Relaxed structures: RbCuTe3

Films of RbCuTe3 with (001) faces were cut to different thicknesses. Each has the bulk's composition, and bare surfaces. Indices refer to the conventional cell of the ordered crystal (C2/c). The in-plane lattice was held at the bulk's, and all atoms relaxed.

RbCuTe3 (C2/c), relaxed in PBEsol:
{"group": "C2/c", "cell": {"a": 7.858, "b": 10.534, "c": 7.804, "beta": 102.3}, "sites": [["Cu", "4e", 0, 0.4339, 0.75], ["Rb", "4e", 0, 0.2104, 0.25], ["Te", "4e", 0, 0.1816, 0.75], ["Te", "8f", 0.2016, 0.465, 0.0572]]}

RbCuTe3 (C2/c), relaxed in r2SCAN+SOC:
{"group": "C2/c", "cell": {"a": 8.053, "b": 10.676, "c": 7.905, "beta": 103.15}, "sites": [["Cu", "4e", 0, 0.4332, 0.75], ["Rb", "4e", 0, 0.209, 0.25], ["Te", "4e", 0, 0.1791, 0.75], ["Te", "8f", 0.1984, 0.4648, 0.0598]]}

The (001) surface of RbCuTe3 (C2/c), 3.8 Å film, relaxed in r2SCAN:
5
Lattice="6.6793 0.0908 0 -2.0127 6.3695 0 0 0 16.005" pbc="T T F"
Te 1.142 2.047 6.677
Te 5.409 1.499 8.002
Cu 2.708 3.45 8.002
Rb 0.101 5.333 8.002
Te 3.548 5.378 9.328

The (001) surface of RbCuTe3 (C2/c), 3.8 Å film, relaxed in PBEsol:
5
Lattice="6.5681 0.1045 0 -1.9647 6.2682 0 0 0 16.005" pbc="T T F"
Te 1.097 2.032 6.735
Te 5.184 1.588 8.002
Cu 2.848 3.276 8.002
Rb 0.127 5.241 8.002
Te 3.478 5.328 9.27

The (001) surface of RbCuTe3 (C2/c), 3.8 Å film, relaxed in r2SCAN+SOC:
5
Lattice="6.6826 0.1074 0 -1.9979 6.3778 0 0 0 16.005" pbc="T T F"
Te 1.151 2.062 6.679
Te 5.408 1.52 8.002
Cu 2.732 3.454 8.002
Rb 0.111 5.346 8.002
Te 3.556 5.392 9.326

The (001) surface of RbCuTe3 (C2/c), 7.7 Å film, relaxed in r2SCAN:
10
Lattice="6.6793 0.0908 0 -2.0127 6.3695 0 0 0 19.8479" pbc="T T F"
Te 0.426 2.315 6.632
Rb 0 5.728 7.726
Te 5.024 1.655 8.311
Cu 2.113 2.957 8.379
Te 3.374 5.194 8.971
Te 2.223 2.556 10.877
Cu 3.485 4.793 11.469
Te 0.574 6.094 11.537
Rb 5.597 2.021 12.122
Te -1.508 5.343 13.216

The (001) surface of RbCuTe3 (C2/c), 7.7 Å film, relaxed in PBEsol:
10
Lattice="6.5681 0.1045 0 -1.9647 6.2682 0 0 0 19.8479" pbc="T T F"
Te 0.418 2.392 6.667
Rb -0.07 5.688 7.767
Cu 2.315 2.892 8.26
Te 4.86 1.909 8.4
Te 3.218 5.227 9.072
Te 2.304 2.417 10.776
Te 0.662 5.735 11.448
Cu 3.207 4.752 11.588
Rb 5.591 1.956 12.081
Te -1.464 5.148 13.181

The (001) surface of RbCuTe3 (C2/c), 7.7 Å film, relaxed in r2SCAN+SOC:
10
Lattice="6.6826 0.1074 0 -1.9979 6.3778 0 0 0 19.8479" pbc="T T F"
Te 0.463 2.338 6.633
Rb -0.001 5.733 7.757
Te 5.022 1.733 8.298
Cu 2.201 2.946 8.359
Te 3.363 5.241 8.984
Te 2.256 2.538 10.864
Cu 3.418 4.833 11.489
Te 0.597 6.046 11.55
Rb 5.62 2.047 12.091
Te -1.526 5.334 13.215

The (001) surface of RbCuTe3 (C2/c), 11.5 Å film, relaxed in r2SCAN:
15
Lattice="6.6793 0.0908 0 -2.0127 6.3695 0 0 0 23.6909" pbc="T T F"
Te 0.631 2.15 6.521
Rb 0.024 5.495 7.888
Cu 2.547 2.815 8.075
Te 5.151 1.557 8.164
Te 3.378 5.031 9.201
Te 2.257 2.155 10.54
Rb 5.642 2.311 11.845
Cu 2.805 4.36 11.845
Te 0.571 5.974 11.845
Te 4.726 5.574 13.15
Te 2.349 3.606 14.49
Te -0.475 2.924 15.527
Cu 4.191 5.091 15.616
Rb 2.867 0.274 15.803
Te 6.233 0.75 17.17

The (001) surface of RbCuTe3 (C2/c), 11.5 Å film, relaxed in PBEsol:
15
Lattice="6.5681 0.1045 0 -1.9647 6.2682 0 0 0 23.6909" pbc="T T F"
Te 0.609 2.25 6.57
Rb 0.052 5.521 7.939
Cu 2.573 2.849 8.034
Te 5.025 1.792 8.283
Te 3.351 4.979 9.304
Te 2.358 2.088 10.505
Rb 5.68 2.197 11.845
Cu 2.84 4.248 11.845
Te 0.662 5.822 11.845
Te 4.739 5.385 13.186
Te 2.307 3.534 14.387
Te -0.709 2.842 15.408
Cu 4.084 4.942 15.657
Rb 2.721 0.228 15.752
Te 6.002 0.726 17.121

The (001) surface of RbCuTe3 (C2/c), 11.5 Å film, relaxed in r2SCAN+SOC:
15
Lattice="6.6826 0.1074 0 -1.9979 6.3778 0 0 0 23.6909" pbc="T T F"
Te 0.688 2.255 6.522
Rb 0.039 5.572 7.93
Cu 2.647 2.876 8.051
Te 5.18 1.726 8.159
Te 3.39 5.078 9.25
Te 2.326 2.168 10.52
Rb 5.704 2.291 11.845
Cu 2.828 4.368 11.845
Te 0.597 5.98 11.845
Te 4.76 5.537 13.17
Te 2.331 3.612 14.441
Te -0.607 2.858 15.532
Cu 4.188 5.01 15.64
Rb 2.808 0.26 15.761
Te 6.16 0.686 17.169

The (001) surface of RbCuTe3 (C2/c), 15.4 Å film, relaxed in r2SCAN:
20
Lattice="6.6793 0.0908 0 -2.0127 6.3695 0 0 0 27.5338" pbc="T T F"
Te 0.313 2.405 6.522
Rb -0.286 5.72 7.922
Cu 2.291 2.997 8.021
Te 4.824 1.987 8.223
Te 3.063 5.15 9.291
Te 2.046 2.22 10.506
Cu 2.509 4.463 11.77
Te 0.193 6.028 11.846
Rb 5.429 2.336 11.899
Te 4.401 5.532 13.278
Te 2.128 3.506 14.256
Rb 3.112 0.333 15.635
Te -0.343 2.919 15.688
Cu 4.02 4.575 15.764
Te 6.496 0.449 17.028
Te 3.466 3.888 18.243
Te 3.717 0.682 19.311
Cu 4.238 6.042 19.513
Rb 0.135 3.228 19.612
Te 1.549 0.173 21.011

The (001) surface of RbCuTe3 (C2/c), 15.4 Å film, relaxed in PBEsol:
20
Lattice="6.5681 0.1045 0 -1.9647 6.2682 0 0 0 27.5338" pbc="T T F"
Te 0 2.66 6.629
Rb -0.519 5.933 7.832
Cu 1.943 3.2 8.125
Te 4.435 2.261 8.41
Te 2.763 5.348 9.355
Te 1.898 2.389 10.588
Te 0.12 5.894 11.537
Cu 2.422 4.617 11.868
Rb 5.208 2.271 12.013
Te 4.415 5.475 13.282
Te 2.025 3.441 14.252
Rb 3.197 0.377 15.521
Cu 4.018 4.299 15.665
Te -0.248 2.917 15.997
Te 6.507 0.259 16.945
Te 3.677 3.567 18.179
Te 3.97 0.387 19.124
Cu 4.497 5.716 19.408
Rb 0.391 2.878 19.702
Te -0.128 6.151 20.905

The (001) surface of RbCuTe3 (C2/c), 15.4 Å film, relaxed in r2SCAN+SOC:
20
Lattice="6.6826 0.1074 0 -1.9979 6.3778 0 0 0 27.5338" pbc="T T F"
Te 0.357 2.477 6.508
Rb -0.268 5.78 7.934
Cu 2.328 3.054 8.018
Te 4.86 2.073 8.201
Te 3.085 5.196 9.298
Te 2.087 2.251 10.499
Cu 2.52 4.497 11.771
Te 0.226 6.052 11.843
Rb 5.465 2.35 11.898
Te 4.425 5.541 13.28
Te 2.128 3.532 14.254
Rb 3.087 0.345 15.636
Te -0.355 2.914 15.691
Cu 4.033 4.576 15.763
Te 6.464 0.444 17.034
Te 3.468 3.877 18.236
Te 3.692 0.622 19.332
Cu 4.225 6.019 19.516
Rb 0.139 3.185 19.599
Te 1.512 0.11 21.026
